Relaxed structures: Pbam Bi2Al4O9(010) on I-42d CuGaSe2(110)

2 cells of Bi2Al4O9(010) on 2 of CuGaSe2(110), with [100] along [1-10]; the film is strained by +2.8% and −2.8% in the plane and −0.3% along its normal. The learned potential PET-MAD placed the film on the substrate, for up to three pairs of terminations. DFT then relaxed up to 6 Å on each side of the interface, with the rest of the substrate held and the rest of the film rigid, and the same atoms of each slab alone.

The interface (40 Al, 20 Bi, 24 Cu, 24 Ga, 90 O and 48 Se atoms), relaxed in r2SCAN+rVV10:
246
Lattice="4.6083 6.4309 0 -8.9742 6.4309 0 0 0 60.48" pbc="T T F"
Se -3.401 2.473 7.449
Se -5.584 8.904 7.449
Se -7.938 5.701 7.79
Se -1.146 5.7 7.79
Cu -1.494 3.41 8.394
Ga -5.898 6.819 8.369
Ga 0.893 6.819 8.369
Cu -3.676 9.841 8.394
Cu -6.474 9.459 9.59
Cu 0.317 9.459 9.59
Se 0.098 2.423 9.803
Se -4.485 5.522 9.799
Se 2.306 5.522 9.799
Ga -2.25 6.434 9.788
Ga 4.541 6.435 9.788
Se -2.085 8.853 9.803
Cu -5.586 6.423 11.744
Cu 1.205 6.423 11.744
Se -5.537 8.832 11.734
Se 1.254 8.832 11.734
Ga -1.067 3.226 11.759
Se -7.863 5.647 11.778
Se -1.071 5.647 11.778
Ga -3.25 9.657 11.759
Cu 0 0 13.737
Ga -4.487 3.215 13.737
Ga 2.304 3.215 13.737
Se -4.448 5.639 13.722
Se 2.343 5.639 13.722
Cu -2.183 6.431 13.737
Se 0.021 2.399 13.752
Se -2.161 8.83 13.752
Se -3.356 2.424 15.73
Cu -1.091 3.215 15.715
Se -1.07 5.615 15.7
Ga -5.579 6.431 15.715
Ga 1.213 6.431 15.715
Se -5.539 8.855 15.73
Cu -3.274 9.646 15.715
Se -3.253 12.045 15.7
Ga 0 0 17.693
Se 0.039 2.424 17.678
Cu -4.487 3.215 17.693
Cu 2.304 3.215 17.693
Se -4.466 5.615 17.708
Se 2.326 5.615 17.708
Ga -2.183 6.431 17.693
Se -2.144 8.855 17.678
Ga -1.091 3.215 19.671
Se -7.843 5.639 19.686
Se -1.052 5.639 19.686
Cu -5.579 6.431 19.671
Cu 1.213 6.431 19.671
Se -5.557 8.83 19.656
Se 1.234 8.83 19.656
Ga -3.274 9.646 19.671
Cu 0 0 21.649
Ga -4.487 3.215 21.649
Ga 2.304 3.215 21.649
Se -4.448 5.639 21.634
Se 2.343 5.639 21.634
Cu -2.183 6.431 21.649
Se 0.021 2.399 21.664
Se -2.161 8.83 21.664
Se -3.356 2.424 23.642
Cu -1.091 3.215 23.627
Se -1.07 5.615 23.611
Ga -5.579 6.431 23.627
Ga 1.213 6.431 23.627
Se -5.539 8.855 23.642
Cu -3.274 9.646 23.627
Se -3.253 12.045 23.611
Se 0.11 2.433 25.54
Cu -4.559 3.267 25.572
Se 2.377 5.563 25.615
Se -4.463 5.663 25.644
Ga -8.95 6.443 25.606
Ga -2.17 6.478 25.581
Se -2.202 8.893 25.62
Cu -6.557 9.558 25.751
Se 1.326 8.767 27.366
Ga -1.035 3.277 27.489
Se -0.888 5.688 27.515
Se -7.774 5.624 27.573
Cu -5.5 6.593 27.646
Ga -3.468 9.589 27.623
Cu 1.526 6.349 27.707
Se -5.706 8.946 27.907
Ga -0.176 9.856 28.792
Cu 4.025 6.276 28.856
Cu -2.486 6.66 28.923
Se -0.147 2.413 29.521
Se -4.439 5.578 29.607
Se -2.168 8.893 29.605
Se 2.089 6.239 30.026
Ga 1.313 4.096 30.453
Bi -6.318 7.447 31.348
Bi -1.928 4.604 31.531
O 2.147 3.043 31.835
O 0.124 4.575 31.971
O -4.479 7.839 32.027
O -2.03 6.307 32.635
Al 0.943 3.479 33.084
Al -3.599 6.843 33.132
O -0.092 2.081 33.447
O -2.36 3.641 33.431
O -4.587 5.327 33.444
O -6.851 6.898 33.422
Al -1.731 2.132 34.303
Al -4.012 3.796 34.305
Al -6.215 5.375 34.319
Al -8.487 7 34.328
O 1.53 4.274 34.493
O -3.341 7.727 34.626
O 3.273 6.8 34.695
O 1.075 8.485 34.745
O -1.213 10.023 34.698
O -3.398 11.7 34.767
Al 2.336 5.48 35.441
Bi -1.282 5.16 35.477
Bi -5.695 8.392 35.472
Al -2.212 8.755 35.464
O -1.15 2.994 35.849
O -3.388 4.622 35.846
O -5.644 6.214 35.865
O -7.882 7.805 35.864
O 1.134 6.206 36.543
O -1.128 7.803 36.521
O -3.321 9.492 36.621
O -5.577 11.05 36.57
Bi 0.924 8.302 36.871
Bi -3.543 11.579 36.922
Al 0.107 2.364 36.956
Al -4.39 5.592 36.965
O 1.053 3.716 37.559
O -1.195 5.319 37.624
O -3.436 6.933 37.566
O -5.669 8.533 37.621
O -0.608 1.393 38.233
O -5.095 4.608 38.233
Al 0.612 5.388 38.231
Al -1.711 7.05 38.23
Al -3.875 8.604 38.231
Al -6.198 10.265 38.23
O 0.098 7.123 38.796
O -4.389 10.339 38.796
O 2.33 5.501 38.929
O -2.157 8.717 38.929
Al 3.301 6.857 39.511
Al -1.186 10.072 39.511
Bi -2.069 4.108 39.551
Bi -6.556 7.324 39.551
O -0.013 4.612 39.904
O -2.243 6.21 39.91
O -4.5 7.827 39.904
O -6.731 9.425 39.91
O 2.292 7.824 40.601
O 0.057 9.424 40.596
O -2.195 11.039 40.601
O -4.43 12.639 40.596
Al 0.998 3.644 40.991
Al -3.489 6.86 40.991
Bi 0.238 7.321 40.952
Bi -4.249 10.537 40.952
O 0.03 2.287 41.572
O -4.457 5.502 41.572
O -2.204 3.908 41.706
O -6.691 7.123 41.706
Al -1.69 2.174 42.27
Al -4.013 3.836 42.272
O 1.693 4.616 42.269
Al -6.177 5.39 42.27
Al -8.501 7.052 42.272
O -2.794 7.831 42.269
O 1.108 8.533 42.834
O -3.379 11.748 42.834
O 3.36 6.936 42.965
O -1.127 10.151 42.965
Al 2.39 5.581 43.549
Al -2.097 8.797 43.549
Bi -1.335 5.118 43.59
Bi -5.822 8.334 43.59
O -3.389 4.613 43.947
O -7.876 7.829 43.947
O -1.16 3.016 43.95
O -5.647 6.232 43.95
O 1.145 6.229 44.631
O -1.087 7.829 44.636
O -3.342 9.445 44.631
O -5.574 11.045 44.636
Al 0.084 2.364 45.032
Al -4.403 5.58 45.032
Bi 0.969 8.331 44.991
Bi -3.518 11.547 44.991
O 1.055 3.719 45.615
O -3.432 6.934 45.615
O -1.198 5.315 45.746
O -5.685 8.531 45.746
O -0.608 1.393 46.312
O -5.095 4.608 46.312
Al 0.612 5.388 46.31
Al -1.711 7.05 46.309
Al -3.875 8.604 46.31
Al -6.198 10.265 46.309
O 0.098 7.123 46.875
O -4.389 10.339 46.875
O 2.338 5.504 46.986
O -2.149 8.72 46.986
Bi -2.011 4.076 47.627
Al 3.27 6.866 47.591
Bi -6.498 7.291 47.627
Al -1.217 10.082 47.591
O -2.239 6.175 47.931
O -6.726 9.39 47.931
O 0.036 4.629 48.022
O -4.451 7.845 48.022
O 2.281 7.856 48.687
O 0.037 9.449 48.695
O -2.206 11.071 48.687
O -4.451 12.664 48.695
Al 1.121 3.686 49.086
Al -3.366 6.902 49.086
Bi 0.065 7.258 49.056
Bi -4.423 10.474 49.056
O -2.215 3.97 49.753
O -6.702 7.185 49.753
O 0.101 2.453 49.869
O -4.386 5.669 49.869
O 2.278 4.654 49.974
O -2.209 7.869 49.974
Al 0.477 0.678 50.222
Al -1.732 2.245 50.214
Al -4.01 3.894 50.222
Al -6.219 5.461 50.214
O 3.438 7.154 51.074
O -1.049 10.369 51.074
O -3.33 2.478 51.203
O -7.817 5.694 51.203
Al 2.441 5.671 51.391
Al -2.046 8.887 51.391
O 0.816 6.196 51.747
O -3.671 9.411 51.747
O 3.224 4.917 52.745
O -1.264 8.132 52.745
Bi 0.703 7.825 52.961
Bi -3.784 11.041 52.961

The strained slab of Pbam Bi2Al4O9(010) alone (40 Al, 20 Bi and 90 O atoms), relaxed in r2SCAN+rVV10:
150
Lattice="4.6083 6.4309 0 -8.9742 6.4309 0 0 0 34.56" pbc="T T F"
Bi -1.66 4.528 6.59
Bi -6.147 7.744 6.59
O 1.934 3.095 6.803
O -2.553 6.31 6.803
O -0.067 4.959 7.772
O -4.554 8.175 7.773
Al 0.949 3.588 8.146
Al -3.538 6.803 8.146
O -2.472 3.668 8.371
O -6.959 6.883 8.37
O -0.134 2.165 8.467
O -4.621 5.38 8.467
Al 0.436 0.617 9.325
Al -1.754 2.206 9.333
Al -4.051 3.832 9.325
Al -6.241 5.421 9.333
O 1.85 4.07 9.57
O -2.637 7.285 9.57
O 3.245 6.834 9.68
O -1.243 10.049 9.68
O 1.062 8.532 9.784
O -3.425 11.748 9.784
Bi -1.326 5.311 10.484
Al 2.399 5.472 10.464
Bi -5.813 8.526 10.484
Al -2.088 8.688 10.464
O -1.173 3.03 10.866
O -3.406 4.644 10.857
O -5.66 6.245 10.866
O -7.893 7.859 10.857
O 1.167 6.202 11.53
O -3.321 9.417 11.529
O -1.031 7.869 11.621
O -5.517 11.084 11.621
Bi 1.027 8.315 11.916
Bi -3.46 11.53 11.916
Al 0.084 2.413 11.964
Al -4.404 5.629 11.964
O 1.072 3.736 12.567
O -1.182 5.353 12.642
O -3.415 6.952 12.566
O -5.669 8.569 12.642
O -0.588 1.413 13.245
O -5.075 4.629 13.245
Al 0.632 5.409 13.243
Al -1.691 7.071 13.243
Al -3.855 8.624 13.243
Al -6.178 10.286 13.243
O 0.118 7.144 13.808
O -4.369 10.359 13.808
O 2.351 5.522 13.941
O -2.136 8.737 13.941
Al 3.322 6.877 14.524
Al -1.165 10.092 14.524
Bi -2.048 4.129 14.564
Bi -6.535 7.344 14.564
O 0.008 4.632 14.916
O -2.223 6.23 14.922
O -4.479 7.848 14.916
O -6.71 9.446 14.922
O 2.313 7.844 15.613
O 0.078 9.444 15.608
O -2.174 11.06 15.613
O -4.409 12.659 15.608
Al 1.018 3.665 16.003
Al -3.469 6.88 16.003
Bi 0.258 7.342 15.965
Bi -4.229 10.557 15.965
O 0.05 2.307 16.585
O -4.437 5.523 16.585
O -2.184 3.928 16.719
O -6.671 7.144 16.719
Al -1.669 2.195 17.283
Al -3.993 3.857 17.285
O 1.713 4.636 17.281
Al -6.156 5.41 17.283
Al -8.48 7.072 17.285
O -2.774 7.852 17.281
O 1.128 8.553 17.846
O -3.359 11.769 17.846
O 3.38 6.957 17.978
O -1.107 10.172 17.978
Bi -1.315 5.139 18.602
Al 2.411 5.602 18.561
Bi -5.802 8.354 18.602
Al -2.076 8.817 18.561
O -1.139 3.037 18.963
O -3.368 4.633 18.959
O -5.626 6.252 18.963
O -7.855 7.849 18.959
O 1.166 6.25 19.643
O -1.066 7.85 19.648
O -3.321 9.465 19.643
O -5.553 11.065 19.648
Al 0.105 2.385 20.045
Al -4.382 5.6 20.045
Bi 0.989 8.352 20.004
Bi -3.498 11.567 20.004
O 1.075 3.739 20.627
O -3.412 6.955 20.627
O -1.177 5.336 20.759
O -5.664 8.551 20.759
O -0.588 1.413 21.324
O -5.075 4.629 21.324
Al 0.632 5.409 21.322
Al -1.691 7.071 21.322
Al -3.855 8.624 21.322
Al -6.178 10.286 21.322
O 0.118 7.144 21.887
O -4.369 10.359 21.887
O 2.359 5.525 21.998
O -2.128 8.74 21.998
Bi -1.99 4.096 22.639
Al 3.29 6.887 22.603
Bi -6.477 7.312 22.639
Al -1.197 10.102 22.603
O -2.219 6.195 22.944
O -6.706 9.411 22.944
O 0.057 4.649 23.035
O -4.43 7.865 23.035
O 2.302 7.877 23.7
O 0.057 9.469 23.707
O -2.186 11.092 23.7
O -4.43 12.685 23.707
Al 1.141 3.707 24.098
Al -3.346 6.922 24.098
Bi 0.085 7.279 24.069
Bi -4.402 10.494 24.069
O -2.195 3.99 24.766
O -6.682 7.205 24.766
O 0.122 2.474 24.881
O -4.366 5.689 24.881
O 2.299 4.674 24.987
O -2.188 7.89 24.987
Al 0.497 0.699 25.234
Al -1.712 2.266 25.226
Al -3.99 3.914 25.234
Al -6.199 5.481 25.226
O 3.458 7.174 26.086
O -1.029 10.39 26.086
O -3.309 2.498 26.215
O -7.796 5.714 26.215
Al 2.461 5.692 26.404
Al -2.026 8.907 26.404
O 0.837 6.216 26.76
O -3.651 9.431 26.76
O 3.244 4.937 27.757
O -1.243 8.153 27.757
Bi 0.724 7.846 27.973
Bi -3.763 11.062 27.973
